Relaxed point defects in Zr3Ta2C5 (R-3m)

Each is one defect in a periodic cell, named by the atoms that it adds and removes. Nearby atoms may have rearranged, and its site needn't be the most stable one. Unless it was free, the lattice is the bulk crystal's, which may come from another functional.

One interstitial S atom (C35STa14Zr21), relaxed in r2SCAN with the lattice free:
71
Lattice="-1.6799 -8.5311 -0.0306 6.5444 -5.6536 0.0065 -8.0601 23.6805 13.4504" pbc="T T T"
Zr 3.279 -11.344 0.032
Zr 4.93 -8.51 0.069
Zr 0.023 -5.67 0.065
Zr 3.325 -5.667 0.06
Zr 1.73 -8.475 0.155
Zr 1.685 -2.927 0.165
Zr -0.041 0.07 0.175
C 0 -7.586 1.448
C 3.304 -7.555 1.471
C -1.628 -4.746 1.462
C 1.663 -4.744 1.481
C 4.937 -4.699 1.491
C 0.034 -1.901 1.46
C 3.311 -1.878 1.468
Ta 1.642 -6.594 2.708
Ta 0.014 -3.777 2.714
Ta 3.339 -3.778 2.719
Ta -1.638 -0.993 2.72
Ta 1.656 -0.945 2.734
Ta 0.058 1.912 2.728
Ta -1.593 4.702 2.735
C -1.622 -2.851 3.942
C 1.646 -2.837 3.964
C -3.258 -0.029 3.957
C 0.035 -0.009 3.958
C 3.316 -0.008 3.973
C -1.608 2.827 3.964
C 1.687 2.841 3.969
Zr -1.622 0.921 5.339
Zr 0.029 3.782 5.339
Zr 0.017 -1.91 5.375
Zr 1.672 0.923 5.356
Zr -3.243 3.762 5.36
Zr -1.592 6.618 5.382
Zr -3.215 9.441 5.376
C -0.022 1.848 6.693
C -3.246 1.865 6.747
C -4.872 4.7 6.722
C -1.593 4.727 6.745
C 1.684 4.731 6.749
C -3.231 7.553 6.715
C 0.042 7.56 6.766
Zr -4.996 8.415 7.962
Zr -1.594 2.845 8.078
Zr -3.234 5.638 8.083
Zr 0.062 5.666 8.103
Zr -1.545 8.487 8.128
Zr -3.2 11.373 8.094
Zr -4.84 14.172 8.122
C -3.572 9.123 9.321
C -4.89 6.565 9.494
C -6.489 9.465 9.537
C -4.79 12.268 9.531
C -1.482 12.409 9.539
C -1.555 6.647 9.563
C 0.148 9.511 9.579
C -2.706 9.872 9.871
Ta -6.258 13.168 10.742
Ta -3.422 7.323 10.756
Ta -4.861 10.408 10.835
Ta -8.024 10.482 10.794
Ta -3.177 13.24 10.849
Ta -4.823 16.082 10.833
Ta -1.289 10.816 10.859
S -8.108 14.227 11.996
C -6.42 11.372 12.067
C -3.118 11.428 12.122
C -4.806 14.192 12.085
C -1.515 14.231 12.104
C -3.109 17.041 12.082
C -6.299 17.094 12.187
